Relaxed structures: Fm-3m LiF(100) on F-43m ZnS(100)

4 cells of LiF(100) on 2 of ZnS(100), with [01-1] along [001]; the film is strained by −4.3% and −4.3% in the plane and +3.4% along its normal. The learned potential PET-MAD placed the film on the substrate, for up to three pairs of terminations. DFT then relaxed up to 6 Å on each side of the interface, with the rest of the substrate held and the rest of the film rigid, and the same atoms of each slab alone.

The interface (36 F, 36 Li, 14 S and 14 Zn atoms), relaxed in r2SCAN+rVV10:
100
Lattice="3.7975 3.7975 0 -3.7975 3.7975 0 0 0 50.4" pbc="T T F"
Zn 1.893 1.901 7.321
S -0.215 1.901 7.522
S 0.205 5.699 7.518
Zn -0.002 0.001 8.908
Zn -0.002 3.801 8.908
S -1.901 3.815 10.26
S 1.896 3.783 10.259
Zn -1.898 1.899 11.598
Zn 1.899 1.901 11.62
S 0 1.899 12.942
S 0 5.696 12.942
Zn 0 0 14.285
Zn 0 3.797 14.285
S -1.899 3.798 15.627
S 1.899 3.797 15.627
Zn -1.899 1.899 16.97
Zn 1.899 1.899 16.97
S 0 1.899 18.312
S 0 5.696 18.312
Zn 0.002 3.797 19.645
Zn -3.796 3.797 19.662
S -1.884 3.796 20.994
S 1.888 3.797 20.995
Zn -1.896 1.898 22.345
Zn -1.894 5.694 22.344
S 0.004 1.692 23.717
S 0.003 5.9 23.719
Zn 0.006 3.796 24.171
F 0.018 3.789 26.32
Li 0.018 1.827 26.479
Li 0.019 5.747 26.496
F -1.88 1.888 26.665
F -3.779 3.788 26.723
Li -1.912 3.785 26.737
Li 1.951 3.786 26.733
F -1.881 5.686 26.665
Li -1.878 1.888 28.666
F 0.019 1.907 28.718
Li -3.779 3.789 28.691
F -1.86 3.787 28.701
F 1.899 3.787 28.7
Li -1.881 5.686 28.661
F 0.019 5.668 28.713
Li 0.019 3.786 28.827
F -1.88 1.888 30.768
Li 0.019 1.881 30.757
F -3.778 3.787 30.759
Li -1.886 3.787 30.776
F 0.019 3.787 30.779
Li 1.924 3.786 30.777
F -1.879 5.686 30.769
Li 0.018 5.692 30.756
Li -1.879 1.889 32.821
F 0.02 1.889 32.821
Li -3.778 3.787 32.821
F -1.879 3.787 32.821
Li 0.02 3.787 32.821
F 1.918 3.787 32.821
Li -1.879 5.686 32.821
F 0.02 5.686 32.821
F -1.879 1.889 34.871
Li 0.02 1.889 34.871
F -3.778 3.787 34.871
Li -1.879 3.787 34.871
F 0.02 3.787 34.871
Li 1.918 3.787 34.871
F -1.879 5.686 34.871
Li 0.02 5.686 34.871
Li -1.879 1.889 36.921
F 0.02 1.889 36.921
Li -3.778 3.787 36.921
F -1.879 3.787 36.921
Li 0.02 3.787 36.921
F 1.918 3.787 36.921
Li -1.879 5.686 36.921
F 0.02 5.686 36.921
F -1.879 1.889 38.972
Li 0.02 1.889 38.972
F -3.778 3.787 38.972
Li -1.879 3.787 38.972
F 0.02 3.787 38.972
Li 1.918 3.787 38.972
F -1.879 5.686 38.972
Li 0.02 5.686 38.972
Li -1.876 1.888 41.034
F 0.022 1.889 41.032
Li -3.775 3.787 41.034
F -1.877 3.787 41.032
Li 0.023 3.787 41.034
F 1.921 3.787 41.032
Li -1.876 5.685 41.034
F 0.022 5.686 41.032
Li 0.023 1.886 43.032
Li -1.876 3.785 43.032
Li 1.922 3.785 43.032
Li 0.023 5.684 43.032
F -1.876 1.889 43.115
F -3.775 3.787 43.115
F 0.023 3.787 43.115
F -1.876 5.686 43.115

The strained slab of Fm-3m LiF(100) alone (36 F and 36 Li atoms), relaxed in r2SCAN+rVV10:
72
Lattice="3.7975 3.7975 0 -3.7975 3.7975 0 0 0 30.24" pbc="T T F"
F -1.875 1.887 6.895
F -3.773 3.786 6.894
F 0.024 3.786 6.893
F -1.875 5.685 6.895
Li 0.024 1.887 6.953
Li -1.874 3.786 6.952
Li 1.923 3.786 6.952
Li 0.025 5.685 6.952
Li -1.875 1.888 8.954
F 0.024 1.888 8.966
Li -3.774 3.787 8.956
F -1.875 3.786 8.966
Li 0.023 3.787 8.958
F 1.922 3.787 8.966
Li -1.875 5.685 8.951
F 0.024 5.685 8.966
F -1.876 1.888 11.018
Li 0.023 1.888 11.019
F -3.775 3.787 11.018
Li -1.876 3.787 11.019
F 0.023 3.787 11.018
Li 1.922 3.787 11.018
F -1.876 5.686 11.019
Li 0.023 5.686 11.017
Li -1.877 1.889 13.07
F 0.022 1.889 13.07
Li -3.775 3.788 13.07
F -1.877 3.788 13.07
Li 0.022 3.788 13.07
F 1.921 3.788 13.07
Li -1.877 5.687 13.07
F 0.022 5.687 13.07
F -1.877 1.889 15.12
Li 0.022 1.889 15.12
F -3.775 3.788 15.12
Li -1.877 3.788 15.12
F 0.022 3.788 15.12
Li 1.921 3.788 15.12
F -1.877 5.687 15.12
Li 0.022 5.687 15.12
Li -1.877 1.889 17.17
F 0.022 1.889 17.17
Li -3.775 3.788 17.17
F -1.877 3.788 17.17
Li 0.022 3.788 17.17
F 1.921 3.788 17.17
Li -1.877 5.687 17.17
F 0.022 5.687 17.17
F -1.877 1.889 19.221
Li 0.022 1.889 19.221
F -3.775 3.788 19.221
Li -1.877 3.788 19.221
F 0.022 3.788 19.221
Li 1.921 3.788 19.221
F -1.877 5.687 19.221
Li 0.022 5.687 19.221
Li -1.874 1.888 21.283
F 0.024 1.889 21.281
Li -3.773 3.787 21.283
F -1.874 3.788 21.281
Li 0.025 3.787 21.283
F 1.923 3.788 21.281
Li -1.874 5.686 21.283
F 0.024 5.687 21.281
Li 0.025 1.887 23.281
Li -1.873 3.785 23.281
Li 1.924 3.785 23.281
Li 0.025 5.684 23.281
F -1.874 1.889 23.364
F -3.772 3.788 23.364
F 0.025 3.788 23.364
F -1.874 5.687 23.364

The interface (36 F, 36 Li, 14 S and 14 Zn atoms), relaxed in r2SCAN+rVV10:
100
Lattice="3.7975 3.7975 0 -3.7975 3.7975 0 0 0 51.84" pbc="T T F"
S -0.004 1.899 6.706
Zn -0.004 0.452 8.315
Zn -0.002 3.349 8.313
S -1.901 3.801 9.577
S 1.893 3.801 9.578
Zn -1.876 5.699 10.931
Zn 1.87 5.699 10.932
S -0.003 1.899 12.259
S -0.003 5.697 12.287
Zn 0 0 13.614
Zn 0 3.797 13.614
S -1.899 3.798 14.956
S 1.899 3.797 14.956
Zn -1.899 1.899 16.299
Zn 1.899 1.899 16.299
S 0 1.899 17.642
S 0 5.696 17.642
Zn 0 0 18.984
Zn 0 3.797 18.984
S -1.899 3.798 20.335
S 1.899 3.797 20.313
Zn 1.899 1.923 21.661
Zn 1.899 5.672 21.659
S -0.001 1.897 23.014
S 0.001 5.696 23.015
Zn -3.347 3.795 24.278
Zn -0.446 3.794 24.275
S -1.895 3.812 25.884
Li -0.288 1.863 28.732
F 1.611 1.869 28.702
Li -2.185 3.761 28.706
F -0.278 3.762 28.69
F 3.507 3.762 28.652
Li -0.288 5.66 28.732
F 1.611 5.654 28.698
Li 1.614 3.762 28.76
Li 1.612 1.861 30.733
F -2.187 3.761 30.747
Li -0.289 3.762 30.733
Li 3.514 3.762 30.744
Li 1.612 5.663 30.734
F -0.287 1.861 30.751
F 1.614 3.762 30.756
F -0.287 5.663 30.751
Li -0.287 1.863 32.793
F 1.612 1.862 32.799
Li -2.185 3.762 32.794
F -0.287 3.762 32.798
Li 1.612 3.761 32.793
F 3.511 3.762 32.799
Li -0.287 5.66 32.794
F 1.612 5.661 32.799
F -0.286 1.863 34.846
Li 1.612 1.863 34.846
F -2.185 3.762 34.846
Li -0.286 3.762 34.846
F 1.612 3.761 34.846
Li 3.511 3.761 34.846
F -0.286 5.66 34.846
Li 1.612 5.66 34.846
Li -0.286 1.863 36.896
F 1.612 1.863 36.896
Li -2.185 3.762 36.896
F -0.286 3.762 36.896
Li 1.612 3.761 36.896
F 3.511 3.761 36.896
Li -0.286 5.66 36.896
F 1.612 5.66 36.896
F -0.286 1.863 38.946
Li 1.612 1.863 38.946
F -2.185 3.762 38.946
Li -0.286 3.762 38.946
F 1.612 3.761 38.946
Li 3.511 3.761 38.946
F -0.286 5.66 38.946
Li 1.612 5.66 38.946
Li -0.286 1.863 40.996
F 1.612 1.863 40.996
Li -2.185 3.762 40.996
F -0.286 3.762 40.996
Li 1.612 3.761 40.996
F 3.511 3.761 40.996
Li -0.286 5.66 40.996
F 1.612 5.66 40.996
F -0.284 1.863 43.056
Li 1.615 1.862 43.058
F -2.183 3.761 43.056
Li -0.284 3.761 43.058
F 1.615 3.761 43.056
Li 3.514 3.761 43.058
F -0.284 5.66 43.056
Li 1.615 5.659 43.058
Li -0.283 1.86 45.057
F 1.615 1.863 45.14
Li -2.182 3.759 45.057
F -0.283 3.762 45.14
Li 1.616 3.759 45.057
F 3.514 3.761 45.14
Li -0.283 5.658 45.057
F 1.615 5.66 45.14
